Relaxed structures: Pnma BaCu2Se2(100) on R3m InSe(0001)

2 cells of BaCu2Se2(100) on 6 of InSe(0001), with [010] along [1-210]; the film is strained by −2.8% and −3.7% in the plane and +3.7% along its normal. The learned potential PET-MAD placed the film on the substrate, for up to three pairs of terminations. DFT then relaxed up to 6 Å on each side of the interface, with the rest of the substrate held and the rest of the film rigid, and the same atoms of each slab alone.

The interface (20 Ba, 40 Cu, 36 In and 76 Se atoms), relaxed in r2SCAN+rVV10:
172
Lattice="4.022 0 0 0 20.8989 0 0 0 61.44" pbc="T T F"
Se 0.005 0.006 6.622
Se 2.016 3.489 6.622
Se 0.005 6.972 6.622
Se 2.016 10.455 6.622
Se 0.005 13.938 6.622
Se 2.016 17.422 6.622
In 0.005 2.328 7.895
In 2.016 5.812 7.895
In 0.005 9.295 7.895
In 2.016 12.778 7.895
In 0.005 16.261 7.895
In 2.016 19.744 7.895
In 0 2.322 10.69
In 2.011 5.805 10.69
In 0 9.288 10.69
In 2.011 12.772 10.69
In 0 16.255 10.69
In 2.011 19.738 10.69
Se 0 0 11.961
Se 2.011 3.483 11.961
Se 0 6.966 11.961
Se 2.011 10.45 11.961
Se 0 13.933 11.961
Se 2.011 17.416 11.961
Se 0 2.322 15.065
Se 2.011 5.805 15.065
Se 0 9.288 15.065
Se 2.011 12.772 15.065
Se 0 16.255 15.065
Se 2.011 19.738 15.065
In 2.011 1.161 16.335
In 0 4.644 16.335
In 2.011 8.127 16.335
In 0 11.611 16.335
In 2.011 15.094 16.335
In 0 18.577 16.335
In 2.011 1.161 19.123
In 0 4.644 19.123
In 2.011 8.127 19.123
In 0 11.611 19.123
In 2.011 15.094 19.123
In 0 18.577 19.123
Se 0 2.322 20.393
Se 2.011 5.805 20.393
Se 0 9.288 20.393
Se 2.011 12.772 20.393
Se 0 16.255 20.393
Se 2.011 19.738 20.393
Se 2.011 1.161 23.497
Se 0 4.644 23.497
Se 2.011 8.127 23.497
Se 0 11.611 23.497
Se 2.011 15.094 23.497
Se 0 18.577 23.497
In 4.019 -0.001 24.745
In 2.015 10.449 24.744
In 2.019 3.48 24.768
In 4.018 6.974 24.777
In 4.015 13.929 24.767
In 2.015 17.424 24.778
In 2.069 10.441 27.504
In 3.971 20.891 27.506
In 2.126 3.42 27.558
In 0.059 6.94 27.605
In 3.913 13.865 27.557
In 1.957 17.392 27.607
Se 1.955 1.092 28.801
Se 0.133 4.604 28.841
Se 0.062 11.538 28.8
Se 1.883 15.052 28.838
Se 2.041 8.162 28.896
Se 3.998 18.613 28.901
Cu 0.931 4.026 31.215
Cu 1.346 8.356 31.173
Cu 1.087 14.482 31.214
Cu 0.669 18.816 31.182
Se 3.092 13.192 31.548
Se 2.949 2.738 31.551
Cu 2.977 0.478 32.2
Se 0.997 6.249 32.159
Cu 3.07 10.931 32.19
Se 1.027 16.704 32.158
Cu 2.98 4.92 32.642
Cu 3.067 15.373 32.639
Se 1.062 9.972 32.88
Se 0.963 20.423 32.898
Ba 0.973 2.52 34.187
Ba 3.056 7.821 34.202
Ba 1.048 12.965 34.181
Ba 2.99 18.266 34.208
Se 3.002 4.787 35.152
Se 3.041 15.232 35.151
Cu 1.009 20.563 36.14
Cu 0.992 5.516 36.213
Cu 1.012 10.114 36.152
Cu 1.028 15.964 36.212
Se 3.021 0.933 36.454
Se 3.021 11.383 36.454
Se 1.012 7.846 36.931
Se 1.012 18.296 36.931
Cu 3.021 3.238 37.195
Cu 3.021 13.688 37.195
Cu 3.022 9.135 37.493
Cu 3.022 19.585 37.493
Se 1.011 4.038 38.28
Se 1.011 14.488 38.28
Ba 3.02 6.266 39.149
Ba 3.02 16.716 39.149
Ba 1.01 1.04 39.167
Ba 1.01 11.49 39.167
Se 3.025 9.261 40.035
Se 3.025 19.711 40.035
Cu 1.012 3.914 40.825
Cu 1.012 14.364 40.825
Cu 1.012 8.463 41.123
Cu 1.012 18.912 41.123
Se 3.021 2.621 41.383
Se 3.021 13.07 41.383
Se 1.009 6.158 41.864
Se 1.009 16.607 41.864
Cu 3.02 0.317 42.126
Cu 3.02 10.767 42.126
Cu 3.021 4.866 42.423
Cu 3.021 15.316 42.423
Se 1.008 9.967 43.209
Se 1.008 20.417 43.209
Ba 1.01 2.515 44.105
Ba 3.021 7.738 44.073
Ba 1.01 12.964 44.105
Ba 3.021 18.187 44.073
Se 3.018 4.743 44.97
Se 3.018 15.193 44.97
Cu 1.008 10.088 45.754
Cu 1.008 20.537 45.754
Cu 1.009 5.543 46.051
Cu 1.009 15.993 46.051
Se 3.021 0.933 46.315
Se 3.021 11.383 46.315
Se 1.012 7.846 46.793
Se 1.012 18.296 46.793
Cu 3.021 3.238 47.057
Cu 3.021 13.688 47.057
Cu 3.022 9.135 47.354
Cu 3.022 19.585 47.354
Se 1.011 4.038 48.142
Se 1.011 14.488 48.142
Ba 1.01 1.04 49.029
Ba 3.02 6.266 49.01
Ba 1.01 11.49 49.029
Ba 3.02 16.716 49.01
Se 3.023 9.252 49.905
Se 3.023 19.702 49.905
Cu 1.013 3.9 50.637
Cu 1.013 14.35 50.637
Cu 1.011 8.589 51.08
Cu 1.011 19.038 51.08
Se 3.023 2.577 51.235
Se 3.023 13.027 51.235
Se 1.008 6.157 51.639
Se 1.008 16.606 51.639
Cu 3.018 0.226 52.004
Cu 3.018 10.676 52.004
Cu 3.017 4.781 52.377
Cu 3.017 15.231 52.377
Se 1.008 9.955 53.23
Se 1.008 20.405 53.23
Ba 3.02 7.579 53.785
Ba 3.02 18.029 53.785
Ba 1.009 2.629 53.904
Ba 1.009 13.078 53.904
Se 3.019 4.718 54.834
Se 3.019 15.167 54.834

The strained slab of Pnma BaCu2Se2(100) alone (20 Ba, 40 Cu and 40 Se atoms), relaxed in r2SCAN+rVV10:
100
Lattice="4.022 0 0 0 20.8989 0 0 0 38.4" pbc="T T F"
Cu 1.013 3.816 7.441
Cu 1.011 14.265 7.441
Se 3.024 2.61 7.517
Se 3.022 13.06 7.518
Cu 1.01 8.369 7.83
Cu 1.009 18.818 7.83
Se 1.013 6.132 8.098
Se 1.011 16.581 8.098
Cu 3.025 0.492 8.512
Cu 3.023 10.942 8.512
Cu 3.025 4.834 8.664
Cu 3.022 15.284 8.663
Se 1.012 10.051 9.357
Se 1.014 20.5 9.357
Ba 1.013 2.565 10.347
Ba 3.024 7.696 10.342
Ba 1.012 13.015 10.347
Ba 3.024 18.145 10.342
Se 3.024 4.757 11.254
Se 3.022 15.207 11.254
Cu 1.012 10.065 12.041
Cu 1.012 20.514 12.042
Cu 1.013 5.503 12.334
Cu 1.011 15.953 12.334
Se 3.023 0.913 12.557
Se 3.023 11.362 12.557
Se 1.014 7.825 13.034
Se 1.014 18.275 13.034
Cu 3.023 3.217 13.298
Cu 3.023 13.667 13.298
Cu 3.025 9.114 13.596
Cu 3.025 19.564 13.596
Se 1.013 4.017 14.383
Se 1.013 14.467 14.383
Ba 1.013 1.019 15.271
Ba 3.023 6.245 15.252
Ba 1.013 11.469 15.271
Ba 3.023 16.695 15.252
Se 3.027 9.24 16.139
Se 3.027 19.69 16.139
Cu 1.014 3.893 16.928
Cu 1.014 14.343 16.928
Cu 1.014 8.442 17.227
Cu 1.014 18.892 17.227
Se 3.023 2.6 17.487
Se 3.023 13.049 17.487
Se 1.012 6.137 17.967
Se 1.012 16.587 17.967
Cu 3.022 0.296 18.229
Cu 3.022 10.746 18.229
Cu 3.024 4.845 18.526
Cu 3.024 15.295 18.526
Se 1.01 9.947 19.312
Se 1.01 20.396 19.312
Ba 1.013 2.494 20.208
Ba 3.023 7.717 20.176
Ba 1.013 12.943 20.208
Ba 3.023 18.166 20.176
Se 3.021 4.722 21.073
Se 3.021 15.172 21.073
Cu 1.011 10.067 21.857
Cu 1.011 20.516 21.857
Cu 1.011 5.522 22.154
Cu 1.011 15.972 22.154
Se 3.023 0.913 22.418
Se 3.023 11.362 22.418
Se 1.014 7.825 22.896
Se 1.014 18.275 22.896
Cu 3.023 3.217 23.16
Cu 3.023 13.667 23.16
Cu 3.025 9.114 23.457
Cu 3.025 19.564 23.457
Se 1.013 4.017 24.245
Se 1.013 14.467 24.245
Ba 1.013 1.019 25.132
Ba 3.023 6.245 25.113
Ba 1.013 11.469 25.132
Ba 3.023 16.695 25.113
Se 3.025 9.232 26.008
Se 3.025 19.681 26.008
Cu 1.015 3.879 26.74
Cu 1.015 14.329 26.74
Cu 1.013 8.568 27.183
Cu 1.013 19.017 27.183
Se 3.026 2.556 27.338
Se 3.026 13.006 27.338
Se 1.01 6.136 27.743
Se 1.01 16.585 27.743
Cu 3.021 0.205 28.107
Cu 3.021 10.655 28.107
Cu 3.02 4.76 28.48
Cu 3.02 15.21 28.48
Se 1.01 9.934 29.333
Se 1.01 20.384 29.333
Ba 3.023 7.558 29.888
Ba 3.023 18.008 29.888
Ba 1.011 2.608 30.007
Ba 1.011 13.057 30.007
Se 3.022 4.697 30.937
Se 3.022 15.146 30.937

The interface (20 Ba, 40 Cu, 36 In and 76 Se atoms), relaxed in r2SCAN+rVV10:
172
Lattice="4.022 0 0 0 20.8989 0 0 0 64" pbc="T T F"
Se 0.005 0.006 7.561
Se 2.016 3.489 7.561
Se 0.005 6.972 7.561
Se 2.016 10.455 7.561
Se 0.005 13.938 7.561
Se 2.016 17.422 7.561
In 0.005 2.328 8.835
In 2.016 5.812 8.835
In 0.005 9.295 8.835
In 2.016 12.778 8.835
In 0.005 16.261 8.835
In 2.016 19.744 8.835
In 0 2.322 11.63
In 2.011 5.805 11.63
In 0 9.288 11.63
In 2.011 12.772 11.63
In 0 16.255 11.63
In 2.011 19.738 11.63
Se 0 0 12.901
Se 2.011 3.483 12.901
Se 0 6.966 12.901
Se 2.011 10.45 12.901
Se 0 13.933 12.901
Se 2.011 17.416 12.901
Se 0 2.322 16.005
Se 2.011 5.805 16.005
Se 0 9.288 16.005
Se 2.011 12.772 16.005
Se 0 16.255 16.005
Se 2.011 19.738 16.005
In 2.011 1.161 17.275
In 0 4.644 17.275
In 2.011 8.127 17.275
In 0 11.611 17.275
In 2.011 15.094 17.275
In 0 18.577 17.275
In 2.011 1.161 20.062
In 0 4.644 20.062
In 2.011 8.127 20.062
In 0 11.611 20.062
In 2.011 15.094 20.062
In 0 18.577 20.062
Se 0 2.322 21.333
Se 2.011 5.805 21.333
Se 0 9.288 21.333
Se 2.011 12.772 21.333
Se 0 16.255 21.333
Se 2.011 19.738 21.333
Se 2.011 1.161 24.437
Se 0 4.644 24.437
Se 2.011 8.127 24.437
Se 0 11.611 24.437
Se 2.011 15.094 24.437
Se 0 18.577 24.437
In 0 6.959 25.634
In 2.011 17.402 25.647
In 0 0.014 25.708
In 2.011 3.476 25.712
In 2.011 10.469 25.731
In 0 13.929 25.736
In 4.017 6.89 28.373
In 2.009 17.395 28.392
In 4.019 0.152 28.501
In 2.012 3.413 28.512
In 2.01 10.508 28.552
In 4.019 13.894 28.561
Se 4.02 18.624 29.578
Se 2.006 8.047 29.683
Se 0 4.64 29.778
Se 2.009 1.164 29.89
Se 4.021 11.598 29.895
Se 2.008 15.172 29.86
Ba 3.978 6.874 32.443
Ba 3.978 17.116 32.458
Se 1.968 19.418 32.979
Se 1.965 9.089 33.16
Cu 3.977 10.143 33.584
Cu 3.979 20.46 33.561
Cu 3.977 3.761 34.252
Se 1.966 5.069 34.273
Cu 3.976 14.213 34.326
Se 1.965 15.503 34.372
Se 3.976 1.492 34.88
Se 3.976 11.977 34.988
Cu 1.965 17.96 35.02
Cu 1.965 7.456 35.078
Cu 1.965 2.741 35.456
Cu 1.965 13.214 35.542
Se 3.976 8.027 36.277
Se 3.976 18.492 36.252
Ba 1.965 10.305 37.043
Ba 1.965 20.767 37.031
Ba 3.976 5.106 37.194
Ba 3.976 15.569 37.227
Se 1.965 2.847 38.004
Se 1.965 13.298 38.042
Cu 3.977 7.965 38.786
Cu 3.977 18.415 38.786
Cu 3.977 2.065 39.085
Cu 3.977 12.514 39.085
Se 1.964 6.672 39.345
Se 1.964 17.121 39.345
Se 3.975 10.209 39.825
Se 3.975 20.659 39.825
Cu 1.963 4.368 40.087
Cu 1.963 14.818 40.087
Cu 1.965 8.917 40.384
Cu 1.965 19.367 40.384
Se 3.973 3.569 41.17
Se 3.973 14.019 41.17
Ba 1.964 1.339 42.034
Ba 1.964 11.789 42.034
Ba 3.976 6.566 42.066
Ba 3.976 17.015 42.066
Se 1.962 8.794 42.931
Se 1.962 19.244 42.931
Cu 3.974 3.689 43.715
Cu 3.974 14.139 43.715
Cu 3.974 9.595 44.013
Cu 3.974 20.044 44.013
Se 1.964 4.985 44.276
Se 1.964 15.434 44.276
Se 3.977 1.448 44.754
Se 3.977 11.897 44.754
Cu 1.964 7.289 45.018
Cu 1.964 17.739 45.018
Cu 1.966 2.737 45.316
Cu 1.966 13.187 45.316
Se 3.976 8.089 46.103
Se 3.976 18.539 46.103
Ba 3.976 5.091 46.99
Ba 1.964 10.317 46.971
Ba 3.976 15.541 46.99
Ba 1.964 20.767 46.971
Se 1.968 2.863 47.858
Se 1.968 13.312 47.858
Cu 3.977 7.965 48.647
Cu 3.977 18.415 48.647
Cu 3.977 2.065 48.946
Cu 3.977 12.514 48.946
Se 1.964 6.672 49.206
Se 1.964 17.121 49.206
Se 3.975 10.209 49.686
Se 3.975 20.659 49.686
Cu 1.963 4.368 49.949
Cu 1.963 14.818 49.949
Cu 1.965 8.917 50.245
Cu 1.965 19.367 50.245
Se 3.973 3.569 51.032
Se 3.973 14.019 51.032
Ba 1.963 1.322 51.8
Ba 1.963 11.771 51.8
Ba 3.974 6.582 51.963
Ba 3.974 17.031 51.963
Se 1.962 8.838 52.816
Se 1.962 19.287 52.816
Cu 3.972 3.73 53.505
Cu 3.972 14.18 53.505
Cu 3.975 9.366 54.033
Cu 3.975 19.816 54.033
Se 1.963 4.984 54.077
Se 1.963 15.433 54.077
Se 3.975 1.427 54.733
Cu 1.964 2.732 54.748
Se 3.975 11.877 54.733
Cu 1.964 13.182 54.748
Cu 1.964 6.874 55.426
Cu 1.964 17.323 55.426
Se 3.976 7.876 56.118
Se 3.976 18.326 56.118
Ba 1.963 10.132 56.46
Ba 1.963 20.581 56.46

The strained slab of Pnma BaCu2Se2(100) alone (20 Ba, 40 Cu and 40 Se atoms), relaxed in r2SCAN+rVV10:
100
Lattice="4.022 0 0 0 20.8989 0 0 0 38.4" pbc="T T F"
Ba 3.97 6.768 7.256
Ba 3.97 17.217 7.255
Se 1.959 9.013 7.617
Se 1.959 19.463 7.614
Cu 3.97 10.004 8.282
Cu 3.97 20.454 8.28
Cu 3.971 3.707 8.999
Se 1.96 5.011 8.99
Cu 3.971 14.158 8.998
Se 1.96 15.462 8.99
Se 3.971 1.454 9.636
Se 3.971 11.904 9.636
Cu 1.959 7.495 9.696
Cu 1.959 17.95 9.693
Cu 1.96 2.702 10.206
Cu 1.96 13.152 10.205
Se 3.971 8.02 10.898
Se 3.97 18.469 10.897
Ba 1.96 10.299 11.745
Ba 1.96 20.749 11.746
Ba 3.972 5.097 11.899
Ba 3.972 15.547 11.898
Se 1.962 2.839 12.704
Se 1.962 13.289 12.704
Cu 3.973 7.961 13.46
Cu 3.973 18.411 13.46
Cu 3.973 2.061 13.759
Cu 3.973 12.51 13.759
Se 1.96 6.668 14.019
Se 1.96 17.117 14.019
Se 3.971 10.205 14.499
Se 3.971 20.655 14.499
Cu 1.959 4.365 14.762
Cu 1.959 14.814 14.762
Cu 1.961 8.914 15.058
Cu 1.961 19.363 15.058
Se 3.969 3.566 15.845
Se 3.969 14.015 15.845
Ba 1.96 1.335 16.709
Ba 3.972 6.562 16.74
Ba 1.96 11.785 16.709
Ba 3.972 17.012 16.74
Se 1.958 8.791 17.605
Se 1.958 19.24 17.605
Cu 3.97 3.686 18.39
Cu 3.97 14.135 18.39
Cu 3.97 9.591 18.687
Cu 3.97 20.04 18.687
Se 1.96 4.981 18.951
Se 1.96 15.43 18.951
Se 3.973 1.444 19.428
Se 3.973 11.893 19.428
Cu 1.96 7.286 19.692
Cu 1.96 17.735 19.692
Cu 1.962 2.733 19.99
Cu 1.962 13.183 19.99
Se 3.972 8.086 20.777
Se 3.972 18.535 20.777
Ba 1.96 10.314 21.646
Ba 1.96 20.763 21.646
Ba 3.972 5.088 21.664
Ba 3.972 15.537 21.664
Se 1.964 2.859 22.532
Se 1.964 13.309 22.532
Cu 3.973 7.961 23.321
Cu 3.973 18.411 23.321
Cu 3.973 2.061 23.62
Cu 3.973 12.51 23.62
Se 1.96 6.668 23.88
Se 1.96 17.117 23.88
Se 3.971 10.205 24.36
Se 3.971 20.655 24.36
Cu 1.959 4.365 24.623
Cu 1.959 14.814 24.623
Cu 1.961 8.914 24.92
Cu 1.961 19.363 24.92
Se 3.969 3.566 25.706
Se 3.969 14.015 25.706
Ba 1.959 1.318 26.474
Ba 1.959 11.768 26.474
Ba 3.97 6.578 26.638
Ba 3.97 17.027 26.638
Se 1.958 8.834 27.49
Se 1.958 19.283 27.49
Cu 3.968 3.726 28.179
Cu 3.968 14.176 28.179
Cu 3.971 9.363 28.707
Cu 3.971 19.812 28.707
Se 1.959 4.98 28.751
Se 1.959 15.43 28.751
Se 3.971 1.423 29.407
Cu 1.96 2.729 29.423
Se 3.971 11.873 29.407
Cu 1.96 13.178 29.423
Cu 1.96 6.87 30.1
Cu 1.96 17.319 30.1
Se 3.972 7.873 30.792
Se 3.972 18.322 30.792
Ba 1.959 10.128 31.135
Ba 1.959 20.578 31.135

The interface (20 Ba, 40 Cu, 36 In and 76 Se atoms), relaxed in r2SCAN+rVV10:
172
Lattice="4.022 0 0 0 20.8989 0 0 0 61.44" pbc="T T F"
Se 0.005 0.006 6.648
Se 2.016 3.489 6.648
Se 0.005 6.972 6.648
Se 2.016 10.455 6.648
Se 0.005 13.938 6.648
Se 2.016 17.422 6.648
In 0.005 2.328 7.921
In 2.016 5.812 7.921
In 0.005 9.295 7.921
In 2.016 12.778 7.921
In 0.005 16.261 7.921
In 2.016 19.744 7.921
In 0 2.322 10.717
In 2.011 5.805 10.717
In 0 9.288 10.717
In 2.011 12.772 10.717
In 0 16.255 10.717
In 2.011 19.738 10.717
Se 0 0 11.987
Se 2.011 3.483 11.987
Se 0 6.966 11.987
Se 2.011 10.45 11.987
Se 0 13.933 11.987
Se 2.011 17.416 11.987
Se 0 2.322 15.091
Se 2.011 5.805 15.091
Se 0 9.288 15.091
Se 2.011 12.772 15.091
Se 0 16.255 15.091
Se 2.011 19.738 15.091
In 2.011 1.161 16.361
In 0 4.644 16.361
In 2.011 8.127 16.361
In 0 11.611 16.361
In 2.011 15.094 16.361
In 0 18.577 16.361
In 2.011 1.161 19.149
In 0 4.644 19.149
In 2.011 8.127 19.149
In 0 11.611 19.149
In 2.011 15.094 19.149
In 0 18.577 19.149
Se 0 2.322 20.419
Se 2.011 5.805 20.419
Se 0 9.288 20.419
Se 2.011 12.772 20.419
Se 0 16.255 20.419
Se 2.011 19.738 20.419
Se 2.011 1.161 23.524
Se 0 4.644 23.524
Se 2.011 8.127 23.524
Se 0 11.611 23.524
Se 2.011 15.094 23.524
Se 0 18.577 23.524
In 4.021 20.891 24.745
In 2.012 3.485 24.833
In 0 6.971 24.787
In 2.012 10.442 24.782
In 0 13.932 24.805
In 2.011 17.432 24.761
In 2 17.465 27.523
In 4.005 20.811 27.486
In 0.012 6.96 27.581
In 2.024 10.432 27.563
In 4.016 13.946 27.619
In 2.017 3.473 27.68
Se 1.992 1.044 28.779
Se 0.014 11.587 28.836
Se 2.004 15.18 28.823
Se 0.008 4.684 28.937
Se 2.023 8.117 28.895
Se 4.011 18.556 28.878
Se 2.115 2.863 31.504
Se 2.086 13.226 31.478
Ba 0.1 0.699 32.227
Ba 2.069 5.775 32.238
Ba 0.075 11.123 32.308
Ba 2.093 16.163 32.286
Se 0.083 18.519 32.944
Se 0.057 8.075 32.953
Cu 2.096 2.957 33.923
Cu 2.088 13.35 33.91
Cu 2.095 19.234 34.142
Cu 2.068 8.77 34.172
Se 0.08 4.372 34.513
Se 0.078 14.792 34.512
Se 2.097 0.691 34.935
Se 2.086 11.125 34.985
Cu 0.081 6.786 35.086
Cu 0.08 17.224 35.077
Cu 0.086 2.084 35.446
Cu 0.077 12.523 35.475
Se 2.091 7.394 36.299
Se 2.091 17.843 36.287
Ba 0.081 20.1 37.142
Ba 2.09 4.421 37.157
Ba 0.078 9.642 37.166
Ba 2.09 14.871 37.157
Se 0.082 2.193 38.025
Se 0.082 12.642 38.025
Cu 2.091 7.295 38.814
Cu 2.091 17.745 38.814
Cu 2.092 1.395 39.113
Cu 2.092 11.844 39.113
Se 0.079 6.002 39.373
Se 0.079 16.451 39.373
Se 2.089 9.539 39.853
Se 2.089 19.989 39.853
Cu 0.077 3.698 40.115
Cu 0.077 14.148 40.115
Cu 0.079 8.247 40.412
Cu 0.079 18.697 40.412
Se 2.088 2.899 41.198
Se 2.088 13.349 41.198
Ba 0.079 0.669 42.062
Ba 2.09 5.896 42.094
Ba 0.079 11.119 42.062
Ba 2.09 16.345 42.094
Se 0.076 8.124 42.959
Se 0.076 18.574 42.959
Cu 2.088 3.019 43.743
Cu 2.088 13.469 43.743
Cu 2.089 8.925 44.041
Cu 2.089 19.374 44.041
Se 0.079 4.315 44.304
Se 0.079 14.764 44.304
Se 2.091 0.778 44.782
Se 2.091 11.227 44.782
Cu 0.079 6.619 45.046
Cu 0.079 17.069 45.046
Cu 0.08 2.067 45.344
Cu 0.08 12.517 45.344
Se 2.09 7.419 46.131
Se 2.09 17.869 46.131
Ba 2.09 4.421 47.018
Ba 0.078 9.647 46.999
Ba 2.09 14.871 47.018
Ba 0.078 20.097 46.999
Se 0.082 2.193 47.886
Se 0.082 12.642 47.886
Cu 2.091 7.295 48.675
Cu 2.091 17.745 48.675
Cu 2.092 1.395 48.974
Cu 2.092 11.844 48.974
Se 0.079 6.002 49.234
Se 0.079 16.451 49.234
Se 2.089 9.539 49.714
Se 2.089 19.989 49.714
Cu 0.077 3.698 49.977
Cu 0.077 14.148 49.977
Cu 0.078 8.244 50.23
Cu 0.078 18.693 50.23
Se 2.088 2.927 51.03
Se 2.088 13.376 51.03
Ba 0.077 0.735 51.873
Ba 2.088 5.886 51.903
Ba 0.077 11.184 51.873
Ba 2.088 16.335 51.903
Se 0.078 8.223 52.929
Se 0.078 18.672 52.929
Cu 2.087 3.018 53.575
Cu 2.087 13.468 53.575
Cu 2.091 9.131 53.759
Cu 2.091 19.58 53.759
Se 0.078 4.303 54.219
Se 0.078 14.753 54.219
Cu 0.068 6.538 54.426
Cu 0.068 16.988 54.426
Se 2.089 0.784 54.762
Cu 0.079 1.99 54.811
Se 2.089 11.234 54.762
Cu 0.079 12.439 54.811

The strained slab of Pnma BaCu2Se2(100) alone (20 Ba, 40 Cu and 40 Se atoms), relaxed in r2SCAN+rVV10:
100
Lattice="4.022 0 0 0 20.8989 0 0 0 38.4" pbc="T T F"
Se 2.084 2.854 7.491
Se 2.09 13.305 7.491
Ba 0.074 0.767 8.414
Ba 0.079 11.218 8.413
Ba 2.09 5.713 8.512
Ba 2.088 16.164 8.515
Se 0.08 8.106 9.023
Se 0.076 18.556 9.028
Cu 2.085 2.903 9.955
Cu 2.089 13.351 9.956
Cu 2.091 8.802 10.266
Cu 2.087 19.255 10.268
Se 0.076 4.332 10.655
Se 0.077 14.78 10.656
Se 2.087 0.698 11.084
Se 2.09 11.146 11.083
Cu 0.076 6.802 11.182
Cu 0.077 17.245 11.186
Cu 0.077 2.066 11.607
Cu 0.08 12.514 11.608
Se 2.088 7.394 12.389
Se 2.088 17.843 12.39
Ba 2.089 4.417 13.282
Ba 0.078 9.642 13.29
Ba 2.089 14.867 13.282
Ba 0.077 20.091 13.29
Se 0.081 2.189 14.15
Se 0.081 12.638 14.15
Cu 2.091 7.291 14.939
Cu 2.091 17.74 14.939
Cu 2.091 1.39 15.238
Cu 2.091 11.84 15.238
Se 0.078 5.998 15.498
Se 0.078 16.447 15.498
Se 2.088 9.535 15.978
Se 2.088 19.984 15.978
Cu 0.077 3.694 16.241
Cu 0.077 14.144 16.241
Cu 0.078 8.243 16.538
Cu 0.078 18.692 16.538
Se 2.087 2.895 17.324
Se 2.087 13.344 17.324
Ba 0.078 0.665 18.188
Ba 2.089 5.892 18.22
Ba 0.078 11.114 18.188
Ba 2.089 16.341 18.22
Se 0.075 8.12 19.084
Se 0.075 18.57 19.084
Cu 2.087 3.015 19.869
Cu 2.087 13.465 19.869
Cu 2.088 8.92 20.166
Cu 2.088 19.37 20.166
Se 0.078 4.311 20.43
Se 0.078 14.76 20.43
Se 2.091 0.774 20.907
Se 2.091 11.223 20.907
Cu 0.078 6.615 21.171
Cu 0.078 17.065 21.171
Cu 0.079 2.063 21.469
Cu 0.079 12.512 21.469
Se 2.09 7.415 22.256
Se 2.09 17.865 22.256
Ba 2.089 4.417 23.143
Ba 0.077 9.643 23.125
Ba 2.089 14.867 23.143
Ba 0.077 20.093 23.125
Se 0.081 2.189 24.012
Se 0.081 12.638 24.012
Cu 2.091 7.291 24.801
Cu 2.091 17.74 24.801
Cu 2.091 1.39 25.099
Cu 2.091 11.84 25.099
Se 0.078 5.998 25.36
Se 0.078 16.447 25.36
Se 2.088 9.535 25.84
Se 2.088 19.984 25.84
Cu 0.077 3.694 26.102
Cu 0.077 14.144 26.102
Cu 0.078 8.24 26.356
Cu 0.078 18.689 26.356
Se 2.087 2.923 27.155
Se 2.087 13.372 27.155
Ba 0.076 0.731 27.998
Ba 2.088 5.882 28.028
Ba 0.076 11.18 27.998
Ba 2.088 16.331 28.028
Se 0.077 8.218 29.054
Se 0.077 18.668 29.054
Cu 2.086 3.014 29.7
Cu 2.086 13.463 29.7
Cu 2.091 9.127 29.885
Cu 2.091 19.576 29.885
Se 0.077 4.299 30.345
Se 0.077 14.749 30.345
Cu 0.067 6.534 30.552
Cu 0.067 16.983 30.552
Se 2.088 0.78 30.888
Cu 0.078 1.985 30.937
Se 2.088 11.23 30.888
Cu 0.078 12.435 30.937
